Relaxed structures from a DFT study of the reaction SiH2* → SiH* + H* (decomposition of an adsorbed fragment; the group's H moves to a surface Si atom that is bonded to its site) bridging neighbouring atoms of two dimers in one row (Si and Ge) on otherwise clean Si(001)-2×1

They can include metastable forms and reference structures, such as a clean host or a free molecule. Learned potentials proposed many of the starting structures, and made any amorphous part.

A slab (GeH34Si112), relaxed in r2SCAN+rVV10 with the first 64 atoms held:
147
Lattice="15.3748 0 0 0 15.3748 0 0 0 25" pbc="T T F"
H 1.922 0.789 6
H 5.766 0.789 6
H 9.609 0.789 6
H 13.453 0.789 6
H 1.922 3.055 6
H 5.766 3.055 6
H 9.609 3.055 6
H 13.453 3.055 6
H 1.922 4.633 6
H 5.766 4.633 6
H 9.609 4.633 6
H 13.453 4.633 6
H 1.922 6.899 6
H 5.766 6.899 6
H 9.609 6.899 6
H 13.453 6.899 6
H 1.922 8.476 6
H 5.766 8.476 6
H 9.609 8.476 6
H 13.453 8.476 6
H 1.922 10.742 6
H 5.766 10.742 6
H 9.609 10.742 6
H 13.453 10.742 6
H 1.922 12.32 6
H 5.766 12.32 6
H 9.609 12.32 6
H 13.453 12.32 6
H 1.922 14.586 6
H 5.766 14.586 6
H 9.609 14.586 6
H 13.453 14.586 6
Si 1.922 1.922 6.968
Si 5.766 1.922 6.968
Si 9.609 1.922 6.968
Si 13.453 1.922 6.968
Si 1.922 5.766 6.968
Si 5.766 5.766 6.968
Si 9.609 5.766 6.968
Si 13.453 5.766 6.968
Si 1.922 9.609 6.968
Si 5.766 9.609 6.968
Si 9.609 9.609 6.968
Si 13.453 9.609 6.968
Si 1.922 13.453 6.968
Si 5.766 13.453 6.968
Si 9.609 13.453 6.968
Si 13.453 13.453 6.968
Si 0 1.922 8.327
Si 3.844 1.922 8.327
Si 7.687 1.922 8.327
Si 11.531 1.922 8.327
Si 0 5.766 8.327
Si 3.844 5.766 8.327
Si 7.687 5.766 8.327
Si 11.531 5.766 8.327
Si 0 9.609 8.327
Si 3.844 9.609 8.327
Si 7.687 9.609 8.327
Si 11.531 9.609 8.327
Si 0 13.453 8.327
Si 3.844 13.453 8.327
Si 7.687 13.453 8.327
Si 11.531 13.453 8.327
Si 15.342 0 9.693
Si 3.866 3.846 9.69
Si 15.314 3.843 9.676
Si 7.626 3.851 9.691
Si 11.531 3.852 9.696
Si 3.897 7.679 9.667
Si 7.664 7.684 9.673
Si 11.602 7.675 9.668
Si 15.362 7.687 9.681
Si 3.863 11.539 9.676
Si 7.65 11.525 9.689
Si 11.578 11.542 9.67
Si 15.328 11.535 9.674
Si 3.906 15.373 9.688
Si 7.671 15.373 9.698
Si 11.56 15.367 9.711
Si 1.945 -0.001 10.94
Si 1.891 3.841 10.938
Si 1.953 7.687 10.939
Si 9.644 7.657 10.906
Si 1.901 11.534 10.94
Si 9.631 11.553 10.933
Si 9.567 3.862 10.983
Si 9.607 15.341 11.012
Si 13.426 3.836 11.127
Si 5.774 7.67 11.113
Si 13.482 7.694 11.129
Si 5.739 11.552 11.118
Si 13.453 11.552 11.126
Si 5.743 3.851 11.158
Si 5.794 15.37 11.155
Si 13.459 15.367 11.159
Si 9.711 9.584 12.165
Si 1.914 1.921 12.267
Si 9.575 1.926 12.297
Si 1.915 5.764 12.262
Si 9.521 5.807 12.321
Si 1.944 9.61 12.264
Si 1.914 13.454 12.27
Si 9.597 13.406 12.359
Si 13.483 5.765 12.518
Si 5.735 9.611 12.462
Si 13.5 9.623 12.512
Si 5.759 1.924 12.56
Si 13.446 1.93 12.553
Si 5.76 5.778 12.574
Si 5.768 13.444 12.573
Si 13.421 13.447 12.576
Si 7.839 9.611 13.483
Si 3.727 1.817 13.806
Si 11.413 1.859 13.807
Si 0.1 2.028 13.804
Si 7.773 2.04 13.831
Si 0.111 5.654 13.808
Si 11.456 5.798 13.767
Si 3.723 5.875 13.801
Si 3.76 9.508 13.798
Si 0.128 9.727 13.791
Si 11.507 9.81 13.772
Si 0.093 13.34 13.801
Si 11.396 13.398 13.848
Si 3.731 13.566 13.801
Si 7.752 5.763 13.906
Si 7.758 13.324 13.904
Si 2.844 3.845 14.541
Si 0.99 7.692 14.529
Si 10.62 7.822 14.512
Si 2.862 11.534 14.533
Si 0.98 15.368 14.534
Si 8.644 0.003 14.584
Si 10.442 3.852 14.555
Si 8.292 7.85 14.965
Ge 8.532 11.299 15.062
Si 10.866 15.349 15.108
Si 3.203 0.002 15.263
Si 0.619 3.839 15.269
Si 8.241 3.875 15.279
Si 3.214 7.694 15.254
Si 0.638 11.531 15.261
Si 10.999 11.536 15.28
H 6.155 9.556 16.453
Si 7.645 9.557 16.538
H 8.032 9.464 17.975

A slab (GeH34Si112), relaxed in r2SCAN+rVV10 with the first 64 atoms held:
147
Lattice="15.3748 0 0 0 15.3748 0 0 0 25" pbc="T T F"
H 1.922 0.789 6
H 5.766 0.789 6
H 9.609 0.789 6
H 13.453 0.789 6
H 1.922 3.055 6
H 5.766 3.055 6
H 9.609 3.055 6
H 13.453 3.055 6
H 1.922 4.633 6
H 5.766 4.633 6
H 9.609 4.633 6
H 13.453 4.633 6
H 1.922 6.899 6
H 5.766 6.899 6
H 9.609 6.899 6
H 13.453 6.899 6
H 1.922 8.476 6
H 5.766 8.476 6
H 9.609 8.476 6
H 13.453 8.476 6
H 1.922 10.742 6
H 5.766 10.742 6
H 9.609 10.742 6
H 13.453 10.742 6
H 1.922 12.32 6
H 5.766 12.32 6
H 9.609 12.32 6
H 13.453 12.32 6
H 1.922 14.586 6
H 5.766 14.586 6
H 9.609 14.586 6
H 13.453 14.586 6
Si 1.922 1.922 6.968
Si 5.766 1.922 6.968
Si 9.609 1.922 6.968
Si 13.453 1.922 6.968
Si 1.922 5.766 6.968
Si 5.766 5.766 6.968
Si 9.609 5.766 6.968
Si 13.453 5.766 6.968
Si 1.922 9.609 6.968
Si 5.766 9.609 6.968
Si 9.609 9.609 6.968
Si 13.453 9.609 6.968
Si 1.922 13.453 6.968
Si 5.766 13.453 6.968
Si 9.609 13.453 6.968
Si 13.453 13.453 6.968
Si 0 1.922 8.327
Si 3.844 1.922 8.327
Si 7.687 1.922 8.327
Si 11.531 1.922 8.327
Si 0 5.766 8.327
Si 3.844 5.766 8.327
Si 7.687 5.766 8.327
Si 11.531 5.766 8.327
Si 0 9.609 8.327
Si 3.844 9.609 8.327
Si 7.687 9.609 8.327
Si 11.531 9.609 8.327
Si 0 13.453 8.327
Si 3.844 13.453 8.327
Si 7.687 13.453 8.327
Si 11.531 13.453 8.327
Si 15.314 0.001 9.676
Si 3.906 3.846 9.688
Si 7.667 3.844 9.694
Si 15.342 3.844 9.693
Si 11.562 3.851 9.708
Si 3.862 7.679 9.675
Si 7.652 7.694 9.691
Si 11.58 7.676 9.669
Si 15.328 7.683 9.674
Si 3.898 11.539 9.669
Si 7.663 11.534 9.673
Si 11.6 11.542 9.67
Si 15.36 11.531 9.683
Si 3.866 15.373 9.69
Si 7.627 15.368 9.692
Si 11.53 15.367 9.697
Si 1.89 0.003 10.938
Si 1.945 3.845 10.939
Si 1.901 7.684 10.94
Si 9.635 7.672 10.933
Si 1.953 11.531 10.939
Si 9.641 11.561 10.909
Si 9.605 3.876 11
Si 9.567 15.358 10.986
Si 13.426 0.008 11.127
Si 5.739 7.666 11.116
Si 13.454 7.664 11.126
Si 5.776 11.548 11.116
Si 13.479 11.522 11.132
Si 5.794 3.85 11.154
Si 13.459 3.852 11.16
Si 5.743 15.37 11.157
Si 9.714 9.638 12.175
Si 1.913 1.923 12.267
Si 9.58 1.923 12.293
Si 1.915 5.764 12.271
Si 9.604 5.808 12.343
Si 1.945 9.609 12.264
Si 9.523 13.412 12.325
Si 1.915 13.455 12.262
Si 5.737 9.605 12.464
Si 13.499 9.589 12.516
Si 13.482 13.454 12.516
Si 5.758 1.924 12.559
Si 13.444 1.915 12.554
Si 5.772 5.776 12.572
Si 13.42 5.771 12.58
Si 5.758 13.443 12.573
Si 7.84 9.579 13.488
Si 0.1 1.815 13.804
Si 7.775 1.825 13.826
Si 3.727 2.031 13.805
Si 11.411 1.993 13.809
Si 3.734 5.654 13.8
Si 11.386 5.799 13.845
Si 0.094 5.876 13.803
Si 11.508 9.405 13.782
Si 0.129 9.487 13.793
Si 3.761 9.712 13.798
Si 3.722 13.346 13.801
Si 11.458 13.418 13.766
Si 0.11 13.562 13.806
Si 7.767 5.908 13.899
Si 7.749 13.481 13.899
Si 2.843 0.002 14.539
Si 0.982 3.849 14.536
Si 2.865 7.686 14.533
Si 10.643 11.395 14.537
Si 0.99 11.523 14.528
Si 8.665 3.857 14.582
Si 10.451 15.37 14.553
Si 8.535 7.903 14.992
Ge 8.275 11.368 15.037
Si 10.885 3.866 15.146
Si 0.619 0.003 15.267
Si 3.207 3.844 15.264
Si 0.642 7.684 15.263
Si 10.942 7.668 15.254
Si 3.214 11.526 15.253
Si 8.249 15.361 15.27
H 6.16 9.534 16.443
Si 7.65 9.507 16.531
H 8.038 9.565 17.969

A slab (GeH36Si112), relaxed in r2SCAN+rVV10 with the first 64 atoms held:
149
Lattice="15.3748 0 0 0 15.3748 0 0 0 25" pbc="T T F"
H 1.922 0.789 6
H 5.766 0.789 6
H 9.609 0.789 6
H 13.453 0.789 6
H 1.922 3.055 6
H 5.766 3.055 6
H 9.609 3.055 6
H 13.453 3.055 6
H 1.922 4.633 6
H 5.766 4.633 6
H 9.609 4.633 6
H 13.453 4.633 6
H 1.922 6.899 6
H 5.766 6.899 6
H 9.609 6.899 6
H 13.453 6.899 6
H 1.922 8.476 6
H 5.766 8.476 6
H 9.609 8.476 6
H 13.453 8.476 6
H 1.922 10.742 6
H 5.766 10.742 6
H 9.609 10.742 6
H 13.453 10.742 6
H 1.922 12.32 6
H 5.766 12.32 6
H 9.609 12.32 6
H 13.453 12.32 6
H 1.922 14.586 6
H 5.766 14.586 6
H 9.609 14.586 6
H 13.453 14.586 6
Si 1.922 1.922 6.968
Si 5.766 1.922 6.968
Si 9.609 1.922 6.968
Si 13.453 1.922 6.968
Si 1.922 5.766 6.968
Si 5.766 5.766 6.968
Si 9.609 5.766 6.968
Si 13.453 5.766 6.968
Si 1.922 9.609 6.968
Si 5.766 9.609 6.968
Si 9.609 9.609 6.968
Si 13.453 9.609 6.968
Si 1.922 13.453 6.968
Si 5.766 13.453 6.968
Si 9.609 13.453 6.968
Si 13.453 13.453 6.968
Si 0 1.922 8.327
Si 3.844 1.922 8.327
Si 7.687 1.922 8.327
Si 11.531 1.922 8.327
Si 0 5.766 8.327
Si 3.844 5.766 8.327
Si 7.687 5.766 8.327
Si 11.531 5.766 8.327
Si 0 9.609 8.327
Si 3.844 9.609 8.327
Si 7.687 9.609 8.327
Si 11.531 9.609 8.327
Si 0 13.453 8.327
Si 3.844 13.453 8.327
Si 7.687 13.453 8.327
Si 11.531 13.453 8.327
Si 15.307 0.001 9.681
Si 3.904 3.845 9.688
Si 7.669 3.846 9.695
Si 15.344 3.845 9.691
Si 11.566 3.852 9.704
Si 3.858 7.681 9.676
Si 7.636 7.686 9.676
Si 11.574 7.673 9.664
Si 15.322 7.683 9.676
Si 3.901 11.539 9.671
Si 7.667 11.536 9.676
Si 11.605 11.543 9.667
Si 15.364 11.533 9.682
Si 3.867 15.372 9.695
Si 7.631 15.37 9.697
Si 11.527 15.368 9.701
Si 1.888 0.002 10.938
Si 1.944 3.844 10.939
Si 1.897 7.687 10.941
Si 9.612 7.655 10.902
Si 1.956 11.533 10.94
Si 9.648 11.561 10.905
Si 9.611 3.866 10.996
Si 9.567 15.347 10.999
Si 13.418 0.005 11.139
Si 5.737 7.673 11.117
Si 13.443 7.674 11.128
Si 13.485 11.534 11.13
Si 5.78 11.554 11.12
Si 5.793 3.845 11.154
Si 13.462 3.851 11.155
Si 5.747 15.367 11.165
Si 9.717 9.608 12.118
Si 1.91 1.922 12.266
Si 9.591 1.92 12.297
Si 1.912 5.765 12.268
Si 9.593 5.804 12.33
Si 1.945 9.61 12.266
Si 9.55 13.407 12.335
Si 1.914 13.456 12.266
Si 5.751 9.612 12.469
Si 13.492 9.602 12.514
Si 13.455 13.454 12.539
Si 5.759 1.923 12.567
Si 13.44 1.922 12.557
Si 5.759 5.775 12.564
Si 13.428 5.773 12.571
Si 5.772 13.442 12.588
Si 7.873 9.605 13.472
Si 11.45 9.601 13.702
Si 0.095 1.816 13.804
Si 7.781 1.827 13.835
Si 3.722 2.028 13.805
Si 11.414 2.026 13.824
Si 3.726 5.657 13.801
Si 11.388 5.738 13.834
Si 0.096 5.877 13.804
Si 0.124 9.501 13.79
Si 3.767 9.718 13.8
Si 3.726 13.348 13.804
Si 11.426 13.394 13.795
Si 0.1 13.562 13.803
Si 7.754 5.88 13.886
Si 7.777 13.457 13.911
Si 2.832 -0.001 14.539
Si 0.978 3.847 14.539
Si 2.865 7.694 14.532
Si 0.991 11.532 14.531
Si 10.502 0.013 14.564
Si 8.69 3.849 14.586
Si 10.825 7.73 14.974
Si 8.428 7.903 14.99
Ge 8.366 11.353 15.04
Si 10.808 11.457 14.985
Si 10.908 3.869 15.233
Si 8.296 15.359 15.249
Si 0.608 0.001 15.269
Si 3.202 3.844 15.262
Si 0.641 7.693 15.255
Si 3.215 11.53 15.256
H 11.356 7.805 16.368
H 6.119 9.544 16.427
H 11.389 11.433 16.358
Si 7.607 9.551 16.527
H 7.982 9.533 17.969

A slab (GeH34Si112), relaxed in r2SCAN+rVV10 with the first 64 atoms held:
147
Lattice="15.3748 0 0 0 15.3748 0 0 0 25" pbc="T T F"
H 1.922 0.789 6
H 5.766 0.789 6
H 9.609 0.789 6
H 13.453 0.789 6
H 1.922 3.055 6
H 5.766 3.055 6
H 9.609 3.055 6
H 13.453 3.055 6
H 1.922 4.633 6
H 5.766 4.633 6
H 9.609 4.633 6
H 13.453 4.633 6
H 1.922 6.899 6
H 5.766 6.899 6
H 9.609 6.899 6
H 13.453 6.899 6
H 1.922 8.476 6
H 5.766 8.476 6
H 9.609 8.476 6
H 13.453 8.476 6
H 1.922 10.742 6
H 5.766 10.742 6
H 9.609 10.742 6
H 13.453 10.742 6
H 1.922 12.32 6
H 5.766 12.32 6
H 9.609 12.32 6
H 13.453 12.32 6
H 1.922 14.586 6
H 5.766 14.586 6
H 9.609 14.586 6
H 13.453 14.586 6
Si 1.922 1.922 6.968
Si 5.766 1.922 6.968
Si 9.609 1.922 6.968
Si 13.453 1.922 6.968
Si 1.922 5.766 6.968
Si 5.766 5.766 6.968
Si 9.609 5.766 6.968
Si 13.453 5.766 6.968
Si 1.922 9.609 6.968
Si 5.766 9.609 6.968
Si 9.609 9.609 6.968
Si 13.453 9.609 6.968
Si 1.922 13.453 6.968
Si 5.766 13.453 6.968
Si 9.609 13.453 6.968
Si 13.453 13.453 6.968
Si 0 1.922 8.327
Si 3.844 1.922 8.327
Si 7.687 1.922 8.327
Si 11.531 1.922 8.327
Si 0 5.766 8.327
Si 3.844 5.766 8.327
Si 7.687 5.766 8.327
Si 11.531 5.766 8.327
Si 0 9.609 8.327
Si 3.844 9.609 8.327
Si 7.687 9.609 8.327
Si 11.531 9.609 8.327
Si 0 13.453 8.327
Si 3.844 13.453 8.327
Si 7.687 13.453 8.327
Si 11.531 13.453 8.327
Si 15.309 0.001 9.681
Si 3.903 3.845 9.686
Si 7.667 3.847 9.693
Si 15.344 3.844 9.69
Si 11.565 3.852 9.705
Si 3.858 7.68 9.674
Si 7.64 7.686 9.68
Si 11.574 7.673 9.666
Si 15.323 7.683 9.676
Si 3.901 11.54 9.67
Si 7.67 11.535 9.678
Si 11.604 11.543 9.669
Si 15.364 11.533 9.682
Si 3.866 15.372 9.693
Si 7.629 15.37 9.694
Si 11.526 15.368 9.702
Si 1.888 0.002 10.939
Si 1.944 3.843 10.939
Si 1.898 7.687 10.94
Si 9.617 7.659 10.912
Si 1.956 11.533 10.94
Si 9.651 11.567 10.915
Si 9.607 3.868 10.996
Si 9.564 15.347 10.995
Si 13.42 0.004 11.138
Si 5.735 7.672 11.115
Si 13.444 7.672 11.129
Si 13.486 11.535 11.13
Si 5.779 11.555 11.116
Si 5.791 3.845 11.15
Si 13.463 3.847 11.154
Si 5.745 15.366 11.161
Si 9.714 9.612 12.132
Si 1.913 1.923 12.268
Si 9.586 1.92 12.289
Si 1.914 5.765 12.266
Si 9.589 5.807 12.338
Si 1.946 9.61 12.266
Si 9.544 13.413 12.345
Si 1.917 13.455 12.266
Si 5.743 9.613 12.462
Si 13.503 9.601 12.511
Si 13.462 13.455 12.54
Si 5.758 1.922 12.561
Si 13.44 1.919 12.559
Si 5.756 5.773 12.56
Si 13.437 5.769 12.569
Si 5.771 13.443 12.585
Si 7.857 9.606 13.469
Si 11.473 9.598 13.711
Si 0.098 1.816 13.806
Si 7.778 1.82 13.827
Si 3.727 2.03 13.806
Si 11.406 2.011 13.812
Si 3.727 5.656 13.799
Si 11.401 5.714 13.831
Si 0.102 5.876 13.806
Si 0.13 9.497 13.793
Si 3.765 9.719 13.799
Si 3.728 13.346 13.803
Si 11.437 13.399 13.799
Si 0.106 13.561 13.807
Si 7.746 5.88 13.887
Si 7.768 13.466 13.914
Si 2.847 0 14.542
Si 0.988 3.846 14.538
Si 2.866 7.694 14.531
Si 0.996 11.53 14.534
Si 10.489 0.003 14.564
Si 8.674 3.844 14.58
Si 10.804 7.714 14.907
Si 10.783 11.463 14.935
Si 8.421 7.902 14.985
Ge 8.345 11.356 15.04
Si 10.892 3.85 15.219
Si 0.621 0.002 15.266
Si 3.212 3.845 15.267
Si 0.643 7.69 15.262
Si 3.221 11.529 15.261
Si 8.28 15.363 15.263
H 6.126 9.533 16.449
Si 7.616 9.546 16.533
H 8.008 9.531 17.971

A slab (GeH34Si112), relaxed in r2SCAN+rVV10 with the first 64 atoms held:
147
Lattice="15.3748 0 0 0 15.3748 0 0 0 25" pbc="T T F"
H 1.922 0.789 6
H 5.766 0.789 6
H 9.609 0.789 6
H 13.453 0.789 6
H 1.922 3.055 6
H 5.766 3.055 6
H 9.609 3.055 6
H 13.453 3.055 6
H 1.922 4.633 6
H 5.766 4.633 6
H 9.609 4.633 6
H 13.453 4.633 6
H 1.922 6.899 6
H 5.766 6.899 6
H 9.609 6.899 6
H 13.453 6.899 6
H 1.922 8.476 6
H 5.766 8.476 6
H 9.609 8.476 6
H 13.453 8.476 6
H 1.922 10.742 6
H 5.766 10.742 6
H 9.609 10.742 6
H 13.453 10.742 6
H 1.922 12.32 6
H 5.766 12.32 6
H 9.609 12.32 6
H 13.453 12.32 6
H 1.922 14.586 6
H 5.766 14.586 6
H 9.609 14.586 6
H 13.453 14.586 6
Si 1.922 1.922 6.968
Si 5.766 1.922 6.968
Si 9.609 1.922 6.968
Si 13.453 1.922 6.968
Si 1.922 5.766 6.968
Si 5.766 5.766 6.968
Si 9.609 5.766 6.968
Si 13.453 5.766 6.968
Si 1.922 9.609 6.968
Si 5.766 9.609 6.968
Si 9.609 9.609 6.968
Si 13.453 9.609 6.968
Si 1.922 13.453 6.968
Si 5.766 13.453 6.968
Si 9.609 13.453 6.968
Si 13.453 13.453 6.968
Si 0 1.922 8.327
Si 3.844 1.922 8.327
Si 7.687 1.922 8.327
Si 11.531 1.922 8.327
Si 0 5.766 8.327
Si 3.844 5.766 8.327
Si 7.687 5.766 8.327
Si 11.531 5.766 8.327
Si 0 9.609 8.327
Si 3.844 9.609 8.327
Si 7.687 9.609 8.327
Si 11.531 9.609 8.327
Si 0 13.453 8.327
Si 3.844 13.453 8.327
Si 7.687 13.453 8.327
Si 11.531 13.453 8.327
Si 15.318 -0.001 9.677
Si 3.901 3.843 9.682
Si 7.656 3.846 9.686
Si 15.35 3.844 9.686
Si 11.561 3.85 9.698
Si 3.859 7.679 9.674
Si 7.647 7.687 9.686
Si 11.567 7.685 9.674
Si 15.323 7.686 9.675
Si 3.895 11.538 9.667
Si 7.675 11.533 9.683
Si 11.596 11.534 9.682
Si 15.356 11.533 9.684
Si 3.876 15.373 9.695
Si 7.639 15.373 9.696
Si 11.541 15.368 9.692
Si 1.946 3.841 10.94
Si 1.898 7.686 10.939
Si 9.616 7.703 10.944
Si 1.951 11.534 10.937
Si 9.642 11.557 10.945
Si 1.896 15.373 10.939
Si 9.598 3.868 10.977
Si 9.587 15.357 10.982
Si 5.781 3.834 11.147
Si 13.463 3.845 11.136
Si 5.738 7.659 11.115
Si 13.444 7.693 11.126
Si 13.483 11.533 11.142
Si 5.776 11.552 11.107
Si 13.431 15.365 11.128
Si 5.757 15.37 11.166
Si 9.745 9.636 12.234
Si 1.921 1.919 12.267
Si 9.546 1.927 12.278
Si 1.917 5.764 12.265
Si 9.565 5.808 12.302
Si 1.934 9.611 12.261
Si 9.591 13.436 12.333
Si 1.92 13.453 12.269
Si 5.708 9.607 12.449
Si 13.467 1.915 12.527
Si 13.462 5.771 12.534
Si 13.472 9.605 12.54
Si 5.78 1.922 12.576
Si 5.757 5.758 12.559
Si 5.77 13.434 12.573
Si 13.445 13.457 12.551
Si 7.796 9.564 13.517
Si 0.105 1.808 13.802
Si 7.805 1.906 13.844
Si 11.435 1.899 13.768
Si 3.736 2.025 13.802
Si 3.729 5.648 13.801
Si 7.769 5.704 13.849
Si 11.43 5.818 13.778
Si 0.105 5.877 13.802
Si 0.12 9.504 13.789
Si 3.747 9.717 13.798
Si 11.47 9.71 13.805
Si 3.734 13.341 13.804
Si 11.441 13.3 13.835
Si 0.101 13.559 13.801
Si 7.786 13.493 13.859
Si 0.979 3.842 14.534
Si 10.43 3.852 14.542
Si 2.863 7.685 14.527
Si 0.995 11.533 14.533
Si 10.471 15.294 14.537
Si 2.852 15.372 14.539
Si 8.446 7.729 14.891
Si 10.834 7.76 14.966
Ge 8.64 11.473 14.951
Si 8.269 0.006 15.206
Si 8.236 3.816 15.215
Si 3.2 3.837 15.26
Si 0.639 7.695 15.255
Si 3.221 11.528 15.264
Si 11.068 11.488 15.329
Si 0.625 15.37 15.263
H 6.077 9.612 15.895
Si 7.577 9.601 16.006
H 11.292 7.722 16.384

A slab (GeH34Si112), relaxed in r2SCAN+rVV10 with the first 64 atoms held:
147
Lattice="15.3748 0 0 0 15.3748 0 0 0 25" pbc="T T F"
H 1.922 0.789 6
H 5.766 0.789 6
H 9.609 0.789 6
H 13.453 0.789 6
H 1.922 3.055 6
H 5.766 3.055 6
H 9.609 3.055 6
H 13.453 3.055 6
H 1.922 4.633 6
H 5.766 4.633 6
H 9.609 4.633 6
H 13.453 4.633 6
H 1.922 6.899 6
H 5.766 6.899 6
H 9.609 6.899 6
H 13.453 6.899 6
H 1.922 8.476 6
H 5.766 8.476 6
H 9.609 8.476 6
H 13.453 8.476 6
H 1.922 10.742 6
H 5.766 10.742 6
H 9.609 10.742 6
H 13.453 10.742 6
H 1.922 12.32 6
H 5.766 12.32 6
H 9.609 12.32 6
H 13.453 12.32 6
H 1.922 14.586 6
H 5.766 14.586 6
H 9.609 14.586 6
H 13.453 14.586 6
Si 1.922 1.922 6.968
Si 5.766 1.922 6.968
Si 9.609 1.922 6.968
Si 13.453 1.922 6.968
Si 1.922 5.766 6.968
Si 5.766 5.766 6.968
Si 9.609 5.766 6.968
Si 13.453 5.766 6.968
Si 1.922 9.609 6.968
Si 5.766 9.609 6.968
Si 9.609 9.609 6.968
Si 13.453 9.609 6.968
Si 1.922 13.453 6.968
Si 5.766 13.453 6.968
Si 9.609 13.453 6.968
Si 13.453 13.453 6.968
Si 0 1.922 8.327
Si 3.844 1.922 8.327
Si 7.687 1.922 8.327
Si 11.531 1.922 8.327
Si 0 5.766 8.327
Si 3.844 5.766 8.327
Si 7.687 5.766 8.327
Si 11.531 5.766 8.327
Si 0 9.609 8.327
Si 3.844 9.609 8.327
Si 7.687 9.609 8.327
Si 11.531 9.609 8.327
Si 0 13.453 8.327
Si 3.844 13.453 8.327
Si 7.687 13.453 8.327
Si 11.531 13.453 8.327
Si 3.874 0 9.695
Si 15.323 0 9.675
Si 3.897 3.847 9.683
Si 7.651 3.847 9.683
Si 11.558 3.848 9.704
Si 15.339 3.843 9.693
Si 3.868 7.68 9.68
Si 7.658 7.686 9.692
Si 11.577 7.684 9.674
Si 15.332 7.686 9.671
Si 3.879 11.537 9.661
Si 7.659 11.53 9.671
Si 11.582 11.535 9.685
Si 15.341 11.533 9.688
Si 7.65 15.372 9.697
Si 11.556 15.369 9.689
Si 1.897 0.002 10.941
Si 1.942 3.844 10.939
Si 1.904 7.685 10.941
Si 9.63 7.67 10.949
Si 1.939 11.533 10.935
Si 9.614 11.53 10.935
Si 9.587 3.861 10.974
Si 9.604 15.358 10.978
Si 13.445 0.001 11.13
Si 5.779 3.856 11.144
Si 5.75 7.662 11.124
Si 13.46 7.683 11.12
Si 5.762 11.545 11.089
Si 5.764 0.011 11.157
Si 13.454 3.846 11.156
Si 13.465 11.533 11.154
Si 9.755 9.604 12.229
Si 1.92 1.924 12.27
Si 9.602 1.923 12.283
Si 1.924 5.764 12.27
Si 9.596 5.779 12.325
Si 1.937 9.612 12.261
Si 9.617 13.418 12.301
Si 1.913 13.452 12.264
Si 13.451 5.778 12.548
Si 5.714 9.618 12.453
Si 13.479 9.592 12.533
Si 5.735 13.436 12.536
Si 5.769 1.942 12.562
Si 13.448 1.912 12.552
Si 5.784 5.77 12.582
Si 13.444 13.468 12.552
Si 7.81 9.596 13.521
Si 0.102 1.814 13.803
Si 11.419 1.837 13.804
Si 3.736 2.041 13.806
Si 7.792 2.066 13.824
Si 3.742 5.653 13.802
Si 0.106 5.882 13.8
Si 11.441 5.908 13.822
Si 0.124 9.498 13.791
Si 11.48 9.506 13.798
Si 3.75 9.723 13.798
Si 3.722 13.342 13.8
Si 7.752 13.412 13.804
Si 11.415 13.506 13.81
Si 0.1 13.564 13.802
Si 7.806 5.736 13.874
Si 2.859 0.007 14.534
Si 0.979 3.848 14.536
Si 10.562 3.882 14.543
Si 2.87 7.687 14.528
Si 0.991 11.532 14.53
Si 8.692 0.045 14.563
Si 8.643 7.745 14.857
Ge 8.539 11.461 14.997
Si 10.976 11.492 14.951
Si 10.906 15.367 15.213
Si 0.638 0.001 15.257
Si 3.202 3.849 15.267
Si 8.343 3.876 15.264
Si 0.649 7.693 15.257
Si 10.998 7.724 15.302
Si 3.219 11.531 15.265
H 6.096 9.559 15.896
Si 7.595 9.516 16.006
H 11.421 11.489 16.375
